Relaxed structures from a DFT study of the gas-phase silylation TiI4 + Si2Cl6 → Ti(SiCl3)I3 + SiCl3I

They can include metastable forms and fragments. Learned potentials proposed many of the starting structures.

A free molecule (3 Cl, 3 I, 1 Si and 1 Ti atoms, singlet), relaxed in ωB97X-D3(BJ):
8
pbc="F F F"
Ti 1.236 0.397 -0.696
Cl -0.619 -0.211 2.509
Si -0.854 -0.274 0.482
Cl -1.409 -2.174 -0.015
Cl -2.406 0.963 0.002
I 2.563 -1.444 0.32
I 1.265 2.654 0.344
I 0.223 0.088 -2.946
